Relaxed structures from a DFT study of gaseous ZnEtBr; name: bromo(ethyl)zinc

They can include metastable forms and fragments. An ion may have rearranged or come apart. Learned potentials proposed many of the starting structures.

The cation of ZnEtBr (1 Br, 2 C, 5 H and 1 Zn atoms, charge +1, doublet), relaxed in ωB97X-D3(BJ):
9
pbc="F F F"
Zn 0.946 -1.491 0.011
C -0.89 0.674 -0.223
C 0.452 0.56 0.385
H -0.906 0.534 -1.306
H -1.66 0.079 0.274
H -1.188 1.734 -0.061
H 0.54 0.514 1.474
H 1.311 0.986 -0.14
Br 1.395 -3.591 -0.414

The anion of ZnEtBr (1 Br, 2 C, 5 H and 1 Zn atoms, charge -1, doublet), relaxed in ωB97X-D3(BJ):
9
pbc="F F F"
Zn 0.967 -0.473 1.751
C -0.597 0.369 -0.663
C 0.843 0.132 -0.198
H -1.216 -0.515 -0.487
H -1.064 1.186 -0.102
H -0.675 0.625 -1.732
H 1.454 1.031 -0.342
H 1.311 -0.659 -0.801
Br -1.023 -1.697 2.574
